Relaxed structures from a DFT study of these cases:
- off-center F on Ru's site in Ru (P63/mmc)
- interstitial F in Ru (P63/mmc)

They can include metastable forms and reference structures, such as a clean host or a free molecule. Learned potentials proposed many of the starting structures, and made any amorphous part.

A periodic cell (1 F and 216 Ru atoms), relaxed in r2SCAN:
217
Lattice="12.1703 -7.0265 0 0 -14.0531 0 0 0 -17.0541" pbc="T T T"
Ru 0 -12.492 -16.428
Ru 8.123 -17.181 -15.987
Ru 10.829 -17.17 -16.013
Ru 1.363 -14.828 -16.013
Ru 4.058 -14.834 -15.993
Ru 6.766 -14.838 -15.988
Ru 9.468 -14.829 -15.988
Ru 2.704 -12.504 -16.013
Ru 5.412 -12.496 -15.988
Ru 8.114 -12.492 -15.992
Ru 10.819 -12.486 -15.988
Ru 4.048 -10.155 -15.987
Ru 6.756 -10.152 -15.988
Ru 1.342 -10.143 -16.013
Ru 9.461 -10.149 -15.988
Ru 0 -7.806 -15.993
Ru 2.702 -7.803 -15.988
Ru 5.404 -7.811 -15.988
Ru 8.112 -7.808 -15.993
Ru 10.807 -7.801 -16.013
Ru 1.351 -5.459 -15.988
Ru 4.057 -5.465 -15.992
Ru 6.759 -5.469 -15.988
Ru 9.466 -5.477 -16.013
Ru 0 -3.112 -15.987
Ru 2.71 -3.123 -15.988
Ru 5.415 -3.125 -15.988
F 0 -12.492 -14.492
Ru 9.485 -17.968 -13.852
Ru 5.418 -15.62 -13.858
Ru 8.117 -15.615 -13.856
Ru 10.795 -15.592 -13.85
Ru 4.088 -13.264 -13.85
Ru 6.783 -13.28 -13.856
Ru 9.461 -13.25 -13.856
Ru 2.685 -10.941 -13.852
Ru 5.407 -10.933 -13.856
Ru 8.096 -10.946 -13.856
Ru 10.817 -10.927 -13.856
Ru 1.375 -8.565 -13.85
Ru 4.053 -8.588 -13.856
Ru 6.752 -8.593 -13.858
Ru 9.457 -8.619 -13.85
Ru 5.387 -6.253 -13.856
Ru 0 -6.235 -13.858
Ru 2.709 -6.223 -13.856
Ru 8.082 -6.238 -13.85
Ru 1.354 -3.901 -13.856
Ru 4.074 -3.919 -13.856
Ru 6.763 -3.906 -13.856
Ru 2.713 -1.593 -13.85
Ru 0 -1.539 -13.852
Ru 1.583 -13.405 -13.72
Ru 0 -10.664 -13.72
Ru 10.588 -6.379 -13.72
Ru 5.41 -17.175 -11.724
Ru 8.113 -17.176 -11.716
Ru 10.788 -17.147 -11.674
Ru 4.07 -14.841 -11.708
Ru 6.761 -14.835 -11.724
Ru 9.459 -14.82 -11.719
Ru 0 -12.492 -11.71
Ru 2.744 -12.48 -11.674
Ru 5.425 -12.493 -11.719
Ru 8.114 -12.492 -11.717
Ru 10.819 -12.491 -11.724
Ru 9.457 -10.163 -11.719
Ru 1.382 -10.121 -11.674
Ru 4.057 -10.149 -11.716
Ru 6.76 -10.149 -11.724
Ru 0 -7.792 -11.708
Ru 2.712 -7.793 -11.719
Ru 5.409 -7.809 -11.724
Ru 8.101 -7.815 -11.708
Ru 10.808 -7.848 -11.674
Ru 1.351 -5.464 -11.724
Ru 4.057 -5.465 -11.717
Ru 6.746 -5.466 -11.719
Ru 9.426 -5.454 -11.674
Ru 0 -3.124 -11.716
Ru 2.713 -3.136 -11.719
Ru 1.362 -0.821 -11.674
Ru 9.459 -17.953 -9.576
Ru 5.414 -15.617 -9.589
Ru 8.112 -15.613 -9.589
Ru 10.815 -15.602 -9.58
Ru 1.357 -13.275 -9.591
Ru 4.069 -13.276 -9.58
Ru 6.764 -13.274 -9.589
Ru 9.466 -13.269 -9.589
Ru 0 -10.925 -9.591
Ru 2.711 -10.926 -9.576
Ru 5.411 -10.93 -9.589
Ru 8.111 -10.932 -9.589
Ru 10.817 -10.932 -9.589
Ru 1.355 -8.575 -9.58
Ru 4.058 -8.586 -9.589
Ru 6.756 -8.591 -9.589
Ru 9.456 -8.597 -9.58
Ru 0 -6.24 -9.589
Ru 2.705 -6.243 -9.589
Ru 5.406 -6.247 -9.589
Ru 8.101 -6.25 -9.58
Ru 10.814 -6.248 -9.591
Ru 1.353 -3.906 -9.589
Ru 4.059 -3.905 -9.589
Ru 6.759 -3.903 -9.589
Ru 0 -1.569 -9.576
Ru 2.714 -1.571 -9.58
Ru 8.108 -17.173 -7.459
Ru 10.819 -17.172 -7.458
Ru 4.061 -14.836 -7.458
Ru 6.762 -14.834 -7.458
Ru 9.463 -14.831 -7.459
Ru 0 -12.492 -7.469
Ru 2.707 -12.494 -7.458
Ru 5.413 -12.491 -7.459
Ru 8.114 -12.492 -7.459
Ru 10.818 -12.491 -7.458
Ru 6.761 -10.15 -7.458
Ru 9.464 -10.153 -7.459
Ru 1.351 -10.146 -7.458
Ru 4.062 -10.146 -7.459
Ru 0 -7.802 -7.458
Ru 2.707 -7.804 -7.459
Ru 5.408 -7.807 -7.458
Ru 8.109 -7.81 -7.458
Ru 10.814 -7.808 -7.458
Ru 1.353 -5.465 -7.458
Ru 4.057 -5.465 -7.459
Ru 6.757 -5.464 -7.459
Ru 9.463 -5.468 -7.458
Ru 0 -3.129 -7.459
Ru 2.706 -3.127 -7.459
Ru 5.409 -3.124 -7.458
Ru 1.356 -0.782 -7.458
Ru 9.461 -17.954 -5.347
Ru 5.412 -15.616 -5.328
Ru 8.112 -15.613 -5.33
Ru 10.817 -15.607 -5.335
Ru 1.356 -13.274 -5.336
Ru 4.064 -13.275 -5.335
Ru 6.763 -13.273 -5.328
Ru 9.466 -13.271 -5.328
Ru 0 -10.926 -5.336
Ru 2.709 -10.928 -5.347
Ru 5.411 -10.93 -5.33
Ru 8.112 -10.931 -5.328
Ru 10.817 -10.932 -5.33
Ru 1.354 -8.581 -5.335
Ru 4.058 -8.586 -5.33
Ru 6.758 -8.59 -5.328
Ru 9.46 -8.593 -5.335
Ru 0 -6.243 -5.328
Ru 2.705 -6.244 -5.328
Ru 5.408 -6.247 -5.328
Ru 8.107 -6.248 -5.335
Ru 10.814 -6.248 -5.336
Ru 1.353 -3.906 -5.33
Ru 4.058 -3.904 -5.328
Ru 6.759 -3.903 -5.33
Ru 0 -1.567 -5.347
Ru 2.71 -1.566 -5.335
Ru 8.11 -17.174 -3.205
Ru 10.802 -17.164 -3.226
Ru 4.061 -14.836 -3.202
Ru 6.761 -14.834 -3.196
Ru 9.463 -14.829 -3.201
Ru 0 -12.492 -3.232
Ru 2.723 -12.484 -3.226
Ru 5.415 -12.492 -3.201
Ru 8.114 -12.492 -3.2
Ru 10.818 -12.492 -3.196
Ru 9.463 -10.154 -3.201
Ru 1.368 -10.138 -3.226
Ru 4.06 -10.148 -3.205
Ru 6.761 -10.149 -3.196
Ru 0 -7.803 -3.202
Ru 2.707 -7.802 -3.201
Ru 5.409 -7.807 -3.196
Ru 8.11 -7.81 -3.202
Ru 10.816 -7.827 -3.226
Ru 1.352 -5.465 -3.196
Ru 4.057 -5.465 -3.2
Ru 6.755 -5.465 -3.201
Ru 9.447 -5.457 -3.226
Ru 0 -3.127 -3.205
Ru 2.708 -3.128 -3.201
Ru 5.409 -3.123 -3.196
Ru 1.355 -0.801 -3.226
Ru 1.424 -13.314 -1.167
Ru 0 -10.847 -1.167
Ru 10.746 -6.287 -1.167
Ru 6.764 -17.956 -1.066
Ru 9.462 -17.954 -1.084
Ru 5.411 -15.616 -1.064
Ru 8.114 -15.617 -1.066
Ru 10.814 -15.607 -1.077
Ru 4.065 -13.272 -1.077
Ru 6.77 -13.273 -1.066
Ru 9.462 -13.264 -1.066
Ru 2.709 -10.928 -1.084
Ru 5.406 -10.929 -1.066
Ru 8.109 -10.938 -1.066
Ru 10.82 -10.928 -1.066
Ru 1.356 -8.581 -1.077
Ru 4.056 -8.591 -1.066
Ru 6.759 -8.589 -1.064
Ru 9.462 -8.595 -1.077
Ru 0 -6.243 -1.064
Ru 2.709 -6.238 -1.066
Ru 5.4 -6.246 -1.066
Ru 8.105 -6.246 -1.077
Ru 1.35 -3.901 -1.066
Ru 4.062 -3.911 -1.066
Ru 0 -1.566 -1.084
Ru 2.708 -1.569 -1.077

A periodic cell (1 F and 215 Ru atoms), relaxed in r2SCAN:
216
Lattice="12.1703 -7.0265 0 0 -14.0531 0 0 0 -17.0541" pbc="T T T"
F 0.533 -12.184 -16.246
Ru 8.105 -17.173 -15.988
Ru 10.783 -17.141 -15.982
Ru 4.062 -14.833 -15.986
Ru 6.763 -14.831 -15.988
Ru 9.479 -14.846 -15.989
Ru 2.75 -12.526 -15.983
Ru 5.382 -12.494 -15.988
Ru 8.121 -12.489 -15.988
Ru 10.813 -12.49 -15.988
Ru 6.759 -10.151 -15.988
Ru 12.169 -10.158 -15.988
Ru 1.345 -10.093 -15.983
Ru 4.068 -10.143 -15.985
Ru 9.479 -10.127 -15.988
Ru 0.003 -7.803 -15.986
Ru 2.689 -7.83 -15.988
Ru 5.406 -7.808 -15.988
Ru 8.11 -7.809 -15.989
Ru 10.818 -7.802 -15.988
Ru 1.356 -5.465 -15.988
Ru 4.063 -5.46 -15.988
Ru 6.787 -5.465 -15.988
Ru 9.47 -5.468 -15.988
Ru 2.7 -3.105 -15.989
Ru 5.408 -3.128 -15.988
Ru 1.365 -0.829 -15.982
Ru 10.844 -20.284 -13.854
Ru 9.471 -17.962 -13.866
Ru 5.415 -15.618 -13.855
Ru 8.115 -15.614 -13.852
Ru 6.76 -13.268 -13.86
Ru 9.465 -13.272 -13.857
Ru 2.69 -10.939 -13.863
Ru 5.407 -10.93 -13.852
Ru 8.118 -10.927 -13.86
Ru 10.818 -10.93 -13.853
Ru 4.056 -8.59 -13.852
Ru 6.758 -8.59 -13.856
Ru 9.462 -8.586 -13.855
Ru 12.168 -8.581 -13.866
Ru -0.001 -6.239 -13.855
Ru 2.708 -6.249 -13.86
Ru 5.414 -6.244 -13.86
Ru 8.114 -6.25 -13.855
Ru 1.354 -3.903 -13.852
Ru 4.057 -3.904 -13.857
Ru 6.762 -3.904 -13.853
Ru 12.155 -17.962 -13.825
Ru 10.819 -15.606 -13.849
Ru 1.34 -13.283 -13.825
Ru 4.065 -13.276 -13.847
Ru 1.354 -8.579 -13.847
Ru 2.712 -1.565 -13.849
Ru 8.114 -17.176 -11.728
Ru 10.821 -17.176 -11.728
Ru 1.354 -14.832 -11.728
Ru 4.06 -14.835 -11.724
Ru 6.762 -14.832 -11.724
Ru 9.465 -14.832 -11.723
Ru -0.001 -12.492 -11.731
Ru 2.706 -12.493 -11.723
Ru 5.411 -12.491 -11.723
Ru 8.113 -12.491 -11.724
Ru 10.817 -12.49 -11.723
Ru 4.054 -10.151 -11.725
Ru 1.351 -10.147 -11.723
Ru 6.762 -10.149 -11.724
Ru 9.466 -10.149 -11.725
Ru 0.001 -7.804 -11.724
Ru 2.706 -7.805 -11.723
Ru 5.41 -7.807 -11.724
Ru 8.113 -7.807 -11.729
Ru 10.817 -7.802 -11.729
Ru 1.354 -5.465 -11.724
Ru 4.057 -5.466 -11.724
Ru 6.762 -5.465 -11.725
Ru 9.47 -5.468 -11.729
Ru 0 -3.122 -11.728
Ru 2.705 -3.124 -11.723
Ru 5.41 -3.124 -11.723
Ru 9.467 -17.957 -9.603
Ru 5.41 -15.615 -9.591
Ru 8.114 -15.615 -9.593
Ru 10.817 -15.614 -9.592
Ru 1.353 -13.273 -9.594
Ru 4.058 -13.272 -9.591
Ru 6.761 -13.273 -9.591
Ru 9.466 -13.272 -9.592
Ru 0 -10.929 -9.594
Ru 2.703 -10.931 -9.602
Ru 5.408 -10.93 -9.593
Ru 8.113 -10.929 -9.592
Ru 10.818 -10.929 -9.594
Ru 1.353 -8.587 -9.591
Ru 4.057 -8.589 -9.593
Ru 6.762 -8.588 -9.593
Ru 9.466 -8.588 -9.594
Ru 0 -6.245 -9.591
Ru 2.704 -6.246 -9.591
Ru 5.409 -6.247 -9.592
Ru 8.114 -6.245 -9.594
Ru 10.819 -6.245 -9.595
Ru 1.352 -3.903 -9.593
Ru 4.058 -3.903 -9.592
Ru 6.762 -3.904 -9.594
Ru 0 -1.56 -9.603
Ru 2.704 -1.563 -9.592
Ru 8.116 -17.177 -7.462
Ru 10.818 -17.177 -7.461
Ru 4.057 -14.834 -7.461
Ru 6.762 -14.835 -7.461
Ru 9.466 -14.835 -7.461
Ru 0 -12.492 -7.464
Ru 2.703 -12.493 -7.46
Ru 5.408 -12.492 -7.46
Ru 8.114 -12.492 -7.461
Ru 10.819 -12.49 -7.461
Ru 1.35 -10.15 -7.46
Ru 4.052 -10.152 -7.461
Ru 6.759 -10.149 -7.462
Ru 9.466 -10.148 -7.462
Ru 0 -7.807 -7.461
Ru 2.704 -7.808 -7.46
Ru 5.408 -7.809 -7.462
Ru 8.113 -7.808 -7.463
Ru 10.817 -7.806 -7.462
Ru 1.351 -5.464 -7.461
Ru 4.057 -5.465 -7.461
Ru 6.762 -5.466 -7.462
Ru 9.466 -5.466 -7.462
Ru 0 -3.12 -7.462
Ru 2.704 -3.122 -7.461
Ru 5.41 -3.123 -7.461
Ru 1.352 -0.78 -7.461
Ru 9.466 -17.957 -5.324
Ru 12.168 -17.956 -5.328
Ru 5.409 -15.616 -5.33
Ru 8.114 -15.616 -5.329
Ru 10.816 -15.616 -5.329
Ru 1.352 -13.274 -5.328
Ru 4.056 -13.272 -5.329
Ru 6.761 -13.273 -5.331
Ru 9.466 -13.272 -5.33
Ru 2.703 -10.931 -5.321
Ru 5.408 -10.93 -5.329
Ru 8.112 -10.93 -5.331
Ru 10.818 -10.929 -5.329
Ru 1.352 -8.589 -5.329
Ru 4.056 -8.59 -5.329
Ru 6.761 -8.588 -5.331
Ru 9.464 -8.589 -5.331
Ru -0.001 -6.245 -5.33
Ru 2.704 -6.245 -5.331
Ru 5.408 -6.247 -5.331
Ru 8.112 -6.246 -5.331
Ru 10.816 -6.247 -5.33
Ru 1.351 -3.903 -5.329
Ru 4.057 -3.904 -5.33
Ru 6.762 -3.904 -5.329
Ru 0 -1.561 -5.324
Ru 2.702 -1.562 -5.329
Ru 12.165 -19.521 -3.203
Ru 8.112 -17.177 -3.196
Ru 10.821 -17.175 -3.186
Ru 1.354 -14.832 -3.186
Ru 4.06 -14.836 -3.198
Ru 6.762 -14.832 -3.198
Ru 9.466 -14.834 -3.198
Ru 2.704 -12.495 -3.197
Ru 5.411 -12.491 -3.2
Ru 8.113 -12.492 -3.197
Ru 10.816 -12.491 -3.199
Ru 4.055 -10.151 -3.198
Ru 6.762 -10.151 -3.198
Ru 12.169 -10.15 -3.196
Ru 1.349 -10.148 -3.197
Ru 9.465 -10.15 -3.199
Ru 0 -7.803 -3.198
Ru 2.706 -7.806 -3.2
Ru 5.408 -7.807 -3.198
Ru 8.112 -7.808 -3.197
Ru 10.816 -7.808 -3.201
Ru 1.354 -5.465 -3.198
Ru 4.056 -5.466 -3.197
Ru 6.76 -5.466 -3.199
Ru 9.464 -5.467 -3.201
Ru 2.704 -3.123 -3.198
Ru 5.408 -3.125 -3.199
Ru 9.466 -17.963 -1.056
Ru 12.144 -17.96 -1.094
Ru 2.71 -15.615 -1.07
Ru 5.414 -15.619 -1.067
Ru 8.113 -15.614 -1.069
Ru 10.82 -15.609 -1.07
Ru 1.337 -13.293 -1.094
Ru 4.068 -13.278 -1.076
Ru 6.759 -13.269 -1.062
Ru 9.465 -13.273 -1.065
Ru 12.169 -13.265 -1.067
Ru 2.701 -10.932 -1.058
Ru 5.406 -10.931 -1.069
Ru 8.117 -10.928 -1.063
Ru 10.816 -10.93 -1.069
Ru 1.353 -8.575 -1.076
Ru 4.055 -8.591 -1.069
Ru 6.757 -8.591 -1.068
Ru 9.463 -8.587 -1.068
Ru 12.165 -8.585 -1.056
Ru 2.706 -6.25 -1.062
Ru 5.412 -6.244 -1.063
Ru 8.112 -6.249 -1.068
Ru 10.817 -6.247 -1.099
Ru 1.352 -3.904 -1.069
Ru 4.056 -3.904 -1.065
Ru 6.76 -3.905 -1.069

A periodic cell (1 F and 215 Ru atoms), relaxed in r2SCAN:
216
Lattice="12.1703 -7.0265 0 0 -14.0531 0 0 0 -17.0541" pbc="T T T"
Ru 8.107 -17.171 -15.989
Ru 10.784 -17.123 -15.995
Ru 9.48 -14.854 -15.989
Ru 4.061 -14.832 -15.988
Ru 6.765 -14.832 -15.988
Ru 2.735 -12.509 -15.99
Ru 5.383 -12.492 -15.988
Ru 8.11 -12.483 -15.989
Ru 10.816 -12.49 -15.989
Ru 6.763 -10.153 -15.988
Ru 1.386 -10.097 -15.995
Ru 4.063 -10.145 -15.989
Ru 9.475 -10.127 -15.988
Ru 0 -7.795 -15.991
Ru 2.69 -7.827 -15.989
Ru 5.406 -7.806 -15.988
Ru 8.109 -7.806 -15.988
Ru 10.818 -7.809 -15.989
Ru 1.355 -5.464 -15.989
Ru 4.061 -5.457 -15.989
Ru 6.787 -5.466 -15.988
Ru 9.436 -5.482 -15.99
Ru 0 -3.13 -15.988
Ru 2.696 -3.101 -15.988
Ru 5.408 -3.126 -15.988
Ru 1.353 -0.783 -15.989
F 0 -11.911 -15.803
Ru 9.468 -17.969 -13.864
Ru 2.707 -15.614 -13.855
Ru 5.414 -15.618 -13.855
Ru 8.115 -15.617 -13.852
Ru 10.818 -15.604 -13.85
Ru 6.759 -13.27 -13.86
Ru 9.465 -13.275 -13.86
Ru 2.702 -10.942 -13.864
Ru 5.408 -10.931 -13.852
Ru 8.116 -10.929 -13.858
Ru 10.817 -10.93 -13.854
Ru 1.353 -8.577 -13.85
Ru 4.056 -8.591 -13.852
Ru 6.756 -8.592 -13.855
Ru 9.463 -8.588 -13.855
Ru 0 -6.239 -13.855
Ru 2.706 -6.249 -13.86
Ru 5.411 -6.243 -13.86
Ru 1.354 -3.903 -13.854
Ru 4.055 -3.902 -13.858
Ru 6.762 -3.904 -13.852
Ru 0 -1.554 -13.868
Ru 1.345 -13.287 -13.822
Ru 4.062 -13.278 -13.848
Ru 0 -10.945 -13.823
Ru 8.108 -6.251 -13.848
Ru 10.825 -6.26 -13.822
Ru 8.114 -17.178 -11.725
Ru 10.821 -17.174 -11.732
Ru 4.059 -14.837 -11.724
Ru 6.762 -14.833 -11.724
Ru 9.466 -14.834 -11.723
Ru 0 -12.499 -11.719
Ru 2.705 -12.494 -11.723
Ru 5.411 -12.492 -11.723
Ru 8.114 -12.493 -11.725
Ru 10.816 -12.492 -11.724
Ru 4.056 -10.152 -11.725
Ru 6.762 -10.152 -11.724
Ru 9.465 -10.151 -11.724
Ru 1.35 -10.148 -11.732
Ru 0 -7.804 -11.726
Ru 2.705 -7.808 -11.723
Ru 5.408 -7.807 -11.724
Ru 8.112 -7.81 -11.724
Ru 10.816 -7.808 -11.725
Ru 1.354 -5.465 -11.724
Ru 4.057 -5.466 -11.725
Ru 6.76 -5.465 -11.723
Ru 9.465 -5.468 -11.723
Ru 0 -3.124 -11.727
Ru 2.705 -3.124 -11.724
Ru 5.409 -3.125 -11.724
Ru 1.355 -0.782 -11.725
Ru 9.466 -17.958 -9.598
Ru 5.409 -15.616 -9.592
Ru 8.114 -15.616 -9.593
Ru 10.817 -15.617 -9.594
Ru 1.354 -13.274 -9.592
Ru 4.057 -13.273 -9.592
Ru 6.762 -13.274 -9.591
Ru 9.466 -13.273 -9.592
Ru 0 -10.929 -9.595
Ru 2.704 -10.932 -9.598
Ru 5.408 -10.931 -9.593
Ru 8.113 -10.931 -9.591
Ru 10.818 -10.93 -9.594
Ru 1.353 -8.59 -9.594
Ru 4.056 -8.59 -9.593
Ru 6.761 -8.589 -9.592
Ru 9.466 -8.59 -9.592
Ru 0 -6.245 -9.592
Ru 2.704 -6.246 -9.592
Ru 5.408 -6.248 -9.591
Ru 8.113 -6.247 -9.592
Ru 10.816 -6.248 -9.592
Ru 1.352 -3.904 -9.594
Ru 4.057 -3.904 -9.591
Ru 6.762 -3.904 -9.593
Ru 0 -1.562 -9.601
Ru 2.704 -1.564 -9.592
Ru 8.117 -17.178 -7.461
Ru 10.819 -17.177 -7.462
Ru 4.057 -14.835 -7.46
Ru 6.762 -14.836 -7.461
Ru 9.467 -14.835 -7.462
Ru 0 -12.492 -7.459
Ru 2.704 -12.493 -7.462
Ru 5.408 -12.492 -7.461
Ru 8.114 -12.492 -7.461
Ru 10.819 -12.491 -7.462
Ru 1.351 -10.15 -7.462
Ru 4.054 -10.152 -7.461
Ru 6.76 -10.15 -7.461
Ru 9.467 -10.149 -7.461
Ru 0 -7.807 -7.462
Ru 2.704 -7.808 -7.462
Ru 5.408 -7.809 -7.461
Ru 8.113 -7.808 -7.46
Ru 10.818 -7.807 -7.46
Ru 1.351 -5.464 -7.462
Ru 4.056 -5.466 -7.461
Ru 6.762 -5.466 -7.461
Ru 9.467 -5.467 -7.462
Ru 0 -3.12 -7.461
Ru 2.704 -3.122 -7.461
Ru 5.41 -3.124 -7.461
Ru 1.352 -0.78 -7.46
Ru 9.467 -17.957 -5.321
Ru 5.409 -15.615 -5.33
Ru 8.114 -15.615 -5.33
Ru 10.817 -15.614 -5.332
Ru 1.353 -13.273 -5.328
Ru 4.057 -13.272 -5.33
Ru 6.761 -13.273 -5.331
Ru 9.466 -13.271 -5.331
Ru 0 -10.929 -5.33
Ru 2.703 -10.931 -5.321
Ru 5.408 -10.93 -5.329
Ru 8.113 -10.93 -5.331
Ru 10.818 -10.929 -5.328
Ru 1.354 -8.587 -5.332
Ru 4.056 -8.588 -5.33
Ru 6.761 -8.588 -5.33
Ru 9.466 -8.589 -5.329
Ru 0 -6.244 -5.331
Ru 2.704 -6.245 -5.331
Ru 5.409 -6.246 -5.331
Ru 8.113 -6.246 -5.33
Ru 10.817 -6.246 -5.328
Ru 1.352 -3.902 -5.328
Ru 4.057 -3.903 -5.331
Ru 6.762 -3.904 -5.329
Ru 0 -1.56 -5.319
Ru 2.704 -1.562 -5.329
Ru 8.115 -17.176 -3.197
Ru 10.82 -17.174 -3.197
Ru 1.353 -14.83 -3.195
Ru 4.058 -14.835 -3.196
Ru 6.762 -14.832 -3.199
Ru 9.465 -14.831 -3.201
Ru 0 -12.494 -3.194
Ru 2.703 -12.494 -3.196
Ru 5.41 -12.491 -3.199
Ru 8.113 -12.491 -3.198
Ru 10.817 -12.49 -3.199
Ru 1.351 -10.147 -3.197
Ru 4.056 -10.15 -3.197
Ru 6.762 -10.15 -3.199
Ru 9.466 -10.149 -3.198
Ru 0 -7.803 -3.198
Ru 2.706 -7.804 -3.201
Ru 5.409 -7.805 -3.199
Ru 8.112 -7.808 -3.196
Ru 10.817 -7.803 -3.195
Ru 1.354 -5.463 -3.199
Ru 4.057 -5.464 -3.198
Ru 6.76 -5.464 -3.199
Ru 9.467 -5.467 -3.196
Ru 0 -3.122 -3.194
Ru 2.704 -3.122 -3.198
Ru 5.409 -3.123 -3.199
Ru 10.837 -20.296 -1.08
Ru 6.762 -17.956 -1.07
Ru 9.473 -17.968 -1.06
Ru 2.708 -15.612 -1.068
Ru 5.413 -15.617 -1.067
Ru 8.114 -15.615 -1.072
Ru 10.815 -15.604 -1.075
Ru 1.334 -13.269 -1.08
Ru 4.062 -13.277 -1.074
Ru 6.759 -13.269 -1.063
Ru 9.464 -13.272 -1.063
Ru 0 -10.932 -1.113
Ru 2.697 -10.941 -1.06
Ru 5.408 -10.929 -1.07
Ru 8.116 -10.927 -1.064
Ru 10.817 -10.928 -1.068
Ru 1.355 -8.577 -1.075
Ru 4.056 -8.588 -1.072
Ru 6.757 -8.59 -1.067
Ru 9.462 -8.586 -1.068
Ru 8.108 -6.251 -1.074
Ru 0 -6.237 -1.069
Ru 2.707 -6.246 -1.063
Ru 5.412 -6.242 -1.063
Ru 1.353 -3.901 -1.068
Ru 4.054 -3.9 -1.064
Ru 0 -1.551 -1.054
